Relaxed structures from a DFT study of NH3 adsorbed on Al/Rh-terminated RhAl(110)

They can include metastable forms and reference structures, such as a clean host or a free molecule. Learned potentials proposed many of the starting structures, and made any amorphous part.

A slab (Al32H3NRh32), relaxed in rev-vdW-DF2 with the first 32 atoms held:
68
Lattice="10.3569 0 0 -3.4523 9.7646 0 0 0 22.5" pbc="T T F"
Rh 0.863 1.221 6
Al 3.452 1.221 6
Rh 6.042 1.221 6
Al 8.631 1.221 6
Al 0 3.662 6
Rh 2.589 3.662 6
Al 5.178 3.662 6
Rh 7.768 3.662 6
Rh -0.863 6.103 6
Al 1.726 6.103 6
Rh 4.315 6.103 6
Al 6.905 6.103 6
Al -1.726 8.544 6
Rh 0.863 8.544 6
Al 3.452 8.544 6
Rh 6.042 8.544 6
Al 0 0 8.114
Rh 2.589 0 8.114
Al 5.178 0 8.114
Rh 7.768 0 8.114
Rh -0.863 2.441 8.114
Al 1.726 2.441 8.114
Rh 4.315 2.441 8.114
Al 6.905 2.441 8.114
Al -1.726 4.882 8.114
Rh 0.863 4.882 8.114
Al 3.452 4.882 8.114
Rh 6.042 4.882 8.114
Rh -2.589 7.324 8.114
Al 0 7.324 8.114
Rh 2.589 7.324 8.114
Al 5.179 7.324 8.114
Rh 0.835 1.24 10.197
Al 3.45 1.219 10.247
Rh 6.04 1.219 10.184
Rh 7.798 3.64 10.2
Rh 2.59 3.665 10.183
Al 5.18 3.664 10.246
Rh -0.862 6.105 10.183
Al 1.73 6.109 10.249
Rh 4.317 6.101 10.184
Al 6.904 6.1 10.246
Al -1.725 8.546 10.247
Rh 0.86 8.546 10.185
Al 3.447 8.538 10.248
Rh 6.039 8.542 10.183
Al 8.628 1.217 10.275
Al 0.002 3.665 10.276
Rh 2.581 0.006 12.249
Rh 6.046 4.88 12.248
Rh 4.315 2.442 12.255
Rh 0.876 4.903 12.259
Rh -2.589 7.323 12.255
Rh 2.588 7.324 12.259
Rh 4.3 9.745 12.258
Al 1.754 2.449 12.375
Al 6.875 2.437 12.383
Rh 9.487 2.44 12.391
Al -1.731 4.91 12.382
Al 3.463 4.896 12.45
Al 6.908 9.734 12.377
Al 0.006 7.341 12.451
Al 5.17 7.309 12.451
Al 1.713 9.754 12.452
N -0.837 2.374 14.63
H 8.766 1.768 14.964
H 0.047 2 14.988
H -0.964 3.305 15.035

A slab (Al32H3NRh32), relaxed in rev-vdW-DF2 with the first 32 atoms held:
68
Lattice="10.3569 0 0 -3.4523 9.7646 0 0 0 22.5" pbc="T T F"
Rh 0.863 1.221 6
Al 3.452 1.221 6
Rh 6.042 1.221 6
Al 8.631 1.221 6
Al 0 3.662 6
Rh 2.589 3.662 6
Al 5.178 3.662 6
Rh 7.768 3.662 6
Rh -0.863 6.103 6
Al 1.726 6.103 6
Rh 4.315 6.103 6
Al 6.905 6.103 6
Al -1.726 8.544 6
Rh 0.863 8.544 6
Al 3.452 8.544 6
Rh 6.042 8.544 6
Al 0 0 8.114
Rh 2.589 0 8.114
Al 5.178 0 8.114
Rh 7.768 0 8.114
Rh -0.863 2.441 8.114
Al 1.726 2.441 8.114
Rh 4.315 2.441 8.114
Al 6.905 2.441 8.114
Al -1.726 4.882 8.114
Rh 0.863 4.882 8.114
Al 3.452 4.882 8.114
Rh 6.042 4.882 8.114
Rh -2.589 7.324 8.114
Al 0 7.324 8.114
Rh 2.589 7.324 8.114
Al 5.179 7.324 8.114
Rh 0.868 1.217 10.181
Al 3.453 1.22 10.25
Rh 6.041 1.22 10.189
Al 8.629 1.221 10.242
Al -0.003 3.663 10.248
Rh 2.594 3.659 10.181
Al 5.179 3.66 10.242
Rh 7.772 3.667 10.197
Rh -0.867 6.097 10.198
Al 1.725 6.105 10.242
Rh 4.31 6.106 10.181
Al 6.907 6.101 10.248
Al -1.724 8.544 10.242
Rh 0.864 8.545 10.188
Al 3.452 8.545 10.25
Rh 6.037 8.548 10.181
Rh 9.494 2.436 12.24
Rh 0.869 4.885 12.239
Rh 6.036 4.88 12.24
Rh -2.589 7.331 12.239
Rh 2.587 0 12.254
Rh 7.77 0 12.254
Rh 4.315 2.444 12.254
Rh 2.591 7.322 12.254
Al 0 0 12.437
Al 5.179 0.001 12.438
Al 1.724 2.443 12.425
Al 6.907 2.444 12.422
Al 3.453 4.883 12.437
Al -0.001 7.321 12.421
Al 5.182 7.322 12.426
Al 8.63 4.881 12.671
N -1.719 4.918 14.765
H 7.928 4.28 15.147
H -0.801 4.637 15.129
H -1.93 5.866 15.1
